Relaxed structures from a DFT study of the step GeH3* → GeH* + H2(g) (at two bonded surface atoms (Si-GeH3 and Si-H)) on otherwise H-covered Si(110)

They can include metastable forms, forms that only their symmetry keeps from distorting, and reference structures, such as a clean host or a free molecule. Many lattices were held, and may come from another functional. Learned potentials proposed many of the starting structures, and made any amorphous part.

A slab (1 Ge, 26 H and 60 Si atoms), relaxed in r2SCAN+rVV10 with the first 24 atoms held:
87
Lattice="11.5311 0 0 0 10.8716 0 0 0 22" pbc="T T F"
H 0 0.499 4.75
H 3.844 0.499 4.75
H 7.687 0.499 4.75
H 1.922 3.578 4.75
H 5.766 3.578 4.75
H 9.609 3.578 4.75
H 0 5.934 4.75
H 3.844 5.934 4.75
H 7.687 5.934 4.75
H 1.922 9.014 4.75
H 5.766 9.014 4.75
H 9.609 9.014 4.75
Si 0 1.359 5.967
Si 3.844 1.359 5.967
Si 7.687 1.359 5.967
Si 1.922 2.718 5.967
Si 5.766 2.718 5.967
Si 9.609 2.718 5.967
Si 0 6.795 5.967
Si 3.844 6.795 5.967
Si 7.687 6.795 5.967
Si 1.922 8.154 5.967
Si 5.766 8.154 5.967
Si 9.609 8.154 5.967
Si 0 -0.001 7.877
Si 3.845 0 7.878
Si 7.685 0 7.878
Si 1.923 4.078 7.877
Si 5.765 4.075 7.886
Si 9.607 4.078 7.877
Si 0 5.431 7.875
Si 3.844 5.433 7.876
Si 7.686 5.433 7.876
Si 1.922 9.515 7.877
Si 5.765 9.513 7.879
Si 9.608 9.514 7.877
Si 0 1.367 9.787
Si 3.847 1.36 9.795
Si 7.684 1.36 9.795
Si 1.924 2.719 9.794
Si 5.765 2.724 9.816
Si 9.606 2.719 9.794
Si 0 6.79 9.79
Si 3.843 6.792 9.792
Si 7.687 6.792 9.792
Si 1.919 8.149 9.789
Si 5.765 8.148 9.795
Si 9.611 8.149 9.789
Si 0 0.011 11.701
Si 1.921 4.076 11.714
Si 5.765 4.088 11.746
Si 9.609 4.076 11.713
Si 0 5.435 11.712
Si 3.839 5.44 11.716
Si 7.692 5.44 11.715
Si 1.914 9.519 11.696
Si 5.765 9.498 11.718
Si 9.617 9.519 11.696
Si 3.843 10.859 11.702
Si 7.688 10.858 11.702
Si 0 1.368 13.618
Si 3.848 1.354 13.604
Si 7.683 1.353 13.604
Si 1.928 2.702 13.618
Si 5.766 2.699 13.647
Si 9.602 2.702 13.618
Si 0 6.812 13.614
Si 3.82 6.817 13.615
Si 7.71 6.817 13.615
Si 5.765 8.13 13.636
Si 1.91 8.166 13.606
Si 9.62 8.165 13.607
H 0 0.49 14.827
H 3.851 0.492 14.826
H 7.68 0.492 14.826
H 1.936 3.573 14.833
H 9.594 3.573 14.833
H 0 5.948 14.834
H 3.754 5.946 14.825
H 7.776 5.946 14.825
H 1.909 9.038 14.82
H 5.765 9.01 14.844
H 9.621 9.037 14.82
Ge 5.768 3.673 15.833
H 5.763 5.196 15.896
H 4.531 3.162 16.58
H 7.01 3.17 16.574

A slab (1 Ge, 26 H and 60 Si atoms), relaxed in rev-vdW-DF2 with the first 24 atoms held:
87
Lattice="11.5311 0 0 0 10.8716 0 0 0 22" pbc="T T F"
H 0 0.499 4.75
H 3.844 0.499 4.75
H 7.687 0.499 4.75
H 1.922 3.578 4.75
H 5.766 3.578 4.75
H 9.609 3.578 4.75
H 0 5.934 4.75
H 3.844 5.934 4.75
H 7.687 5.934 4.75
H 1.922 9.014 4.75
H 5.766 9.014 4.75
H 9.609 9.014 4.75
Si 0 1.359 5.967
Si 3.844 1.359 5.967
Si 7.687 1.359 5.967
Si 1.922 2.718 5.967
Si 5.766 2.718 5.967
Si 9.609 2.718 5.967
Si 0 6.795 5.967
Si 3.844 6.795 5.967
Si 7.687 6.795 5.967
Si 1.922 8.154 5.967
Si 5.766 8.154 5.967
Si 9.609 8.154 5.967
Si 0 0.002 7.89
Si 3.846 0.004 7.891
Si 7.685 0.004 7.891
Si 1.923 4.075 7.89
Si 5.765 4.072 7.9
Si 9.607 4.075 7.89
Si 0 5.434 7.888
Si 3.845 5.436 7.889
Si 7.686 5.436 7.889
Si 1.923 9.512 7.89
Si 5.765 9.51 7.893
Si 9.608 9.512 7.89
Si 0 1.367 9.812
Si 3.847 1.359 9.82
Si 7.683 1.359 9.82
Si 1.924 2.722 9.819
Si 5.765 2.728 9.844
Si 9.606 2.722 9.819
Si 0 6.787 9.815
Si 3.843 6.79 9.817
Si 7.687 6.79 9.817
Si 1.919 8.151 9.813
Si 5.765 8.15 9.819
Si 9.611 8.151 9.813
Si 0 0.017 11.738
Si 1.912 9.516 11.731
Si 9.618 9.516 11.732
Si 3.842 10.862 11.737
Si 7.688 10.862 11.737
Si 1.921 4.073 11.752
Si 5.765 4.087 11.788
Si 9.609 4.072 11.752
Si 0 5.44 11.75
Si 3.838 5.445 11.754
Si 7.692 5.445 11.754
Si 5.765 9.496 11.754
Si 3.847 1.347 13.656
Si 7.683 1.347 13.656
Si -0.001 1.364 13.673
Si 1.929 2.707 13.674
Si 5.765 2.702 13.705
Si 9.602 2.707 13.674
Si -0.001 6.81 13.67
Si 3.82 6.817 13.669
Si 7.71 6.817 13.669
Si 5.765 8.139 13.689
Si 1.909 8.174 13.661
Si 9.62 8.174 13.661
H -0.001 0.465 14.883
H 3.85 0.465 14.88
H 7.681 0.465 14.88
H 1.938 3.596 14.891
H 9.593 3.596 14.891
H 0 5.926 14.892
H 3.754 5.929 14.881
H 7.776 5.929 14.881
H 5.765 9.038 14.9
H 1.909 9.066 14.877
H 9.621 9.065 14.877
Ge 5.766 3.671 15.911
H 5.762 5.206 15.981
H 4.518 3.151 16.658
H 7.02 3.158 16.654

A slab (1 Ge, 26 H and 60 Si atoms), relaxed in PBEsol with the first 24 atoms held:
87
Lattice="11.5311 0 0 0 10.8716 0 0 0 22" pbc="T T F"
H 0 0.499 4.75
H 3.844 0.499 4.75
H 7.687 0.499 4.75
H 1.922 3.578 4.75
H 5.766 3.578 4.75
H 9.609 3.578 4.75
H 0 5.934 4.75
H 3.844 5.934 4.75
H 7.687 5.934 4.75
H 1.922 9.014 4.75
H 5.766 9.014 4.75
H 9.609 9.014 4.75
Si 0 1.359 5.967
Si 3.844 1.359 5.967
Si 7.687 1.359 5.967
Si 1.922 2.718 5.967
Si 5.766 2.718 5.967
Si 9.609 2.718 5.967
Si 0 6.795 5.967
Si 3.844 6.795 5.967
Si 7.687 6.795 5.967
Si 1.922 8.154 5.967
Si 5.766 8.154 5.967
Si 9.609 8.154 5.967
Si 0 -0.001 7.878
Si 3.845 0.001 7.879
Si 7.685 0.001 7.879
Si 1.923 4.077 7.878
Si 5.765 4.074 7.888
Si 9.607 4.077 7.878
Si 0 5.431 7.876
Si 3.845 5.433 7.877
Si 7.686 5.433 7.877
Si 1.923 9.514 7.878
Si 5.765 9.512 7.88
Si 9.608 9.514 7.878
Si 0 1.367 9.789
Si 3.847 1.36 9.797
Si 7.684 1.36 9.797
Si 1.924 2.719 9.796
Si 5.765 2.724 9.82
Si 9.606 2.719 9.795
Si 0 6.79 9.792
Si 3.843 6.792 9.794
Si 7.687 6.792 9.794
Si 1.92 8.148 9.791
Si 5.765 8.148 9.795
Si 9.611 8.148 9.791
Si 0 0.011 11.705
Si 1.921 4.075 11.716
Si 9.609 4.076 11.716
Si 0 5.435 11.714
Si 3.839 5.44 11.719
Si 7.691 5.44 11.718
Si 1.914 9.517 11.699
Si 5.765 9.499 11.718
Si 9.617 9.517 11.699
Si 3.843 10.859 11.704
Si 7.688 10.859 11.704
Si 5.765 4.087 11.752
Si -0.001 1.368 13.621
Si 3.848 1.354 13.608
Si 7.682 1.354 13.607
Si 1.928 2.702 13.621
Si 9.602 2.702 13.621
Si 0 6.811 13.618
Si 3.824 6.817 13.62
Si 7.707 6.817 13.62
Si 5.765 8.134 13.635
Si 1.911 8.164 13.612
Si 9.619 8.164 13.612
Si 5.765 2.701 13.656
H -0.001 0.48 14.84
H 3.849 0.483 14.84
H 7.682 0.483 14.839
H 1.937 3.582 14.847
H 9.593 3.582 14.847
H 0 5.937 14.847
H 3.772 5.937 14.842
H 7.758 5.936 14.842
H 1.909 9.047 14.835
H 9.621 9.046 14.835
H 5.765 9.023 14.854
Ge 5.766 3.677 15.84
H 5.762 5.209 15.884
H 4.522 3.165 16.589
H 7.016 3.172 16.584

A slab (1 Ge, 24 H and 60 Si atoms), relaxed in r2SCAN+rVV10 with the first 24 atoms held:
85
Lattice="11.5311 0 0 0 10.8716 0 0 0 21" pbc="T T F"
H 0 0.499 4.75
H 3.844 0.499 4.75
H 7.687 0.499 4.75
H 1.922 3.578 4.75
H 5.766 3.578 4.75
H 9.609 3.578 4.75
H 0 5.934 4.75
H 3.844 5.934 4.75
H 7.687 5.934 4.75
H 1.922 9.014 4.75
H 5.766 9.014 4.75
H 9.609 9.014 4.75
Si 0 1.359 5.967
Si 3.844 1.359 5.967
Si 7.687 1.359 5.967
Si 1.922 2.718 5.967
Si 5.766 2.718 5.967
Si 9.609 2.718 5.967
Si 0 6.795 5.967
Si 3.844 6.795 5.967
Si 7.687 6.795 5.967
Si 1.922 8.154 5.967
Si 5.766 8.154 5.967
Si 9.609 8.154 5.967
Si 7.689 0 7.883
Si 1.921 4.081 7.876
Si 5.766 4.076 7.877
Si 9.61 4.071 7.883
Si 3.846 5.433 7.869
Si 7.689 5.432 7.877
Si 11.525 5.437 7.881
Si 1.92 9.515 7.879
Si 5.768 9.516 7.879
Si 9.608 9.515 7.876
Si -0.001 10.869 7.876
Si 3.844 10.869 7.877
Si 0.013 1.35 9.796
Si 3.848 1.346 9.799
Si 7.685 1.354 9.808
Si 1.928 2.71 9.784
Si 5.77 2.71 9.789
Si 9.614 2.704 9.801
Si 3.843 6.812 9.768
Si 7.688 6.797 9.79
Si 11.518 6.806 9.796
Si 1.914 8.153 9.796
Si 5.772 8.16 9.801
Si 9.596 8.174 9.803
Si 3.851 5.404 11.639
Si 1.913 4.069 11.697
Si 5.768 4.069 11.7
Si 9.61 4.075 11.71
Si -0.001 5.434 11.702
Si 7.691 5.434 11.703
Si 1.938 9.477 11.74
Si 5.772 9.508 11.735
Si 9.597 9.562 11.711
Si 0.015 10.863 11.72
Si 3.842 10.854 11.721
Si 7.659 0.054 11.773
Si 3.922 6.736 13.547
Si 3.838 1.384 13.594
Si 11.499 1.37 13.616
Si 1.896 2.699 13.602
Si 9.586 2.732 13.635
Si 0.011 6.788 13.619
Si 7.772 6.811 13.603
Si 5.82 8.105 13.638
Si 9.657 8.184 13.594
Si 7.594 1.489 13.676
Si 5.653 2.863 13.707
Si 1.972 8.067 13.653
H 3.929 5.675 14.747
H 3.838 0.533 14.826
H 11.518 0.503 14.833
H 1.89 3.584 14.806
H 9.651 3.624 14.832
H 11.484 5.919 14.833
H 7.872 5.96 14.818
H 9.643 9.028 14.828
H 7.604 0.605 14.883
H 2.014 8.926 14.874
H 5.751 8.95 14.867
Ge 4.877 4.292 15.619
H 6.167 5.2 15.68

A slab (1 Ge, 24 H and 60 Si atoms), relaxed in rev-vdW-DF2 with the first 24 atoms held:
85
Lattice="11.5311 0 0 0 10.8716 0 0 0 21" pbc="T T F"
H 0 0.499 4.75
H 3.844 0.499 4.75
H 7.687 0.499 4.75
H 1.922 3.578 4.75
H 5.766 3.578 4.75
H 9.609 3.578 4.75
H 0 5.934 4.75
H 3.844 5.934 4.75
H 7.687 5.934 4.75
H 1.922 9.014 4.75
H 5.766 9.014 4.75
H 9.609 9.014 4.75
Si 0 1.359 5.967
Si 3.844 1.359 5.967
Si 7.687 1.359 5.967
Si 1.922 2.718 5.967
Si 5.766 2.718 5.967
Si 9.609 2.718 5.967
Si 0 6.795 5.967
Si 3.844 6.795 5.967
Si 7.687 6.795 5.967
Si 1.922 8.154 5.967
Si 5.766 8.154 5.967
Si 9.609 8.154 5.967
Si -0.001 0.001 7.89
Si 3.844 0.001 7.891
Si 7.689 0.003 7.897
Si 1.921 4.078 7.891
Si 5.766 4.073 7.891
Si 9.61 4.067 7.897
Si 3.846 5.436 7.882
Si 7.689 5.435 7.89
Si 11.525 5.441 7.895
Si 1.92 9.512 7.893
Si 5.768 9.512 7.893
Si 9.608 9.511 7.89
Si 0.014 1.349 9.822
Si 3.848 1.345 9.824
Si 7.685 1.352 9.834
Si 1.928 2.714 9.812
Si 5.77 2.714 9.817
Si 9.614 2.708 9.829
Si 3.842 6.809 9.795
Si 7.687 6.792 9.817
Si 11.517 6.803 9.823
Si 1.913 8.154 9.823
Si 5.773 8.162 9.827
Si 9.595 8.175 9.83
Si 1.912 4.065 11.738
Si 5.767 4.063 11.746
Si 3.851 5.407 11.68
Si 7.689 5.437 11.743
Si 11.529 5.439 11.744
Si 9.596 9.56 11.749
Si 7.659 0.061 11.813
Si 9.609 4.071 11.752
Si 1.935 9.475 11.776
Si 5.773 9.507 11.771
Si 0.014 10.868 11.757
Si 3.841 10.857 11.757
Si 3.841 1.377 13.647
Si 3.921 6.745 13.597
Si 11.498 1.364 13.674
Si 7.59 1.484 13.734
Si 1.896 2.699 13.658
Si 9.584 2.734 13.694
Si 0.011 6.788 13.678
Si 7.772 6.808 13.658
Si 1.969 8.08 13.709
Si 5.823 8.117 13.692
Si 9.656 8.192 13.65
Si 5.652 2.87 13.776
H 3.923 5.681 14.806
H 3.837 0.502 14.878
H 11.519 0.474 14.891
H 7.603 0.577 14.941
H 1.89 3.603 14.865
H 9.653 3.646 14.892
H 7.867 5.938 14.876
H 11.485 5.899 14.893
H 2.014 8.959 14.931
H 5.752 8.982 14.924
H 9.64 9.056 14.886
Ge 4.855 4.291 15.716
H 6.167 5.199 15.781

A slab (1 Ge, 24 H and 60 Si atoms), relaxed in PBEsol with the first 24 atoms held:
85
Lattice="11.5311 0 0 0 10.8716 0 0 0 21" pbc="T T F"
H 0 0.499 4.75
H 3.844 0.499 4.75
H 7.687 0.499 4.75
H 1.922 3.578 4.75
H 5.766 3.578 4.75
H 9.609 3.578 4.75
H 0 5.934 4.75
H 3.844 5.934 4.75
H 7.687 5.934 4.75
H 1.922 9.014 4.75
H 5.766 9.014 4.75
H 9.609 9.014 4.75
Si 0 1.359 5.967
Si 3.844 1.359 5.967
Si 7.687 1.359 5.967
Si 1.922 2.718 5.967
Si 5.766 2.718 5.967
Si 9.609 2.718 5.967
Si 0 6.795 5.967
Si 3.844 6.795 5.967
Si 7.687 6.795 5.967
Si 1.922 8.154 5.967
Si 5.766 8.154 5.967
Si 9.609 8.154 5.967
Si 7.69 0 7.884
Si 1.92 4.08 7.878
Si 5.766 4.076 7.876
Si 9.61 4.069 7.885
Si 3.845 5.433 7.869
Si 7.69 5.433 7.879
Si 11.524 5.439 7.883
Si 1.92 9.515 7.879
Si 5.768 9.515 7.88
Si 9.608 9.513 7.877
Si -0.001 10.87 7.877
Si 3.844 10.869 7.878
Si 0.014 1.348 9.8
Si 3.849 1.345 9.801
Si 7.686 1.351 9.81
Si 1.929 2.709 9.787
Si 5.771 2.708 9.785
Si 9.615 2.703 9.804
Si 3.842 6.815 9.767
Si 7.688 6.796 9.794
Si 11.516 6.808 9.798
Si 1.912 8.155 9.797
Si 5.774 8.161 9.803
Si 9.594 8.177 9.81
Si 3.851 5.399 11.631
Si 1.912 4.066 11.701
Si 5.768 4.066 11.696
Si 9.609 4.075 11.711
Si -0.001 5.434 11.703
Si 7.69 5.434 11.707
Si 1.937 9.475 11.743
Si 5.772 9.507 11.739
Si 9.593 9.568 11.72
Si 0.016 10.864 11.727
Si 3.842 10.853 11.723
Si 7.654 0.063 11.784
Si 3.927 6.73 13.539
Si 3.843 1.383 13.596
Si 11.499 1.375 13.623
Si 1.902 2.698 13.609
Si 9.585 2.736 13.638
Si 0.012 6.786 13.621
Si 7.773 6.807 13.612
Si 5.822 8.103 13.641
Si 9.659 8.183 13.601
Si 7.583 1.507 13.681
Si 5.641 2.883 13.714
Si 1.977 8.061 13.652
H 3.842 0.524 14.838
H 1.918 3.591 14.827
H 9.655 3.643 14.841
H 3.878 5.655 14.761
H 7.847 5.947 14.843
H 11.485 5.906 14.844
H 9.648 9.032 14.848
H 11.515 0.497 14.851
H 7.593 0.615 14.899
H 2.027 8.925 14.886
H 5.743 8.955 14.882
Ge 4.858 4.336 15.598
H 6.149 5.268 15.598
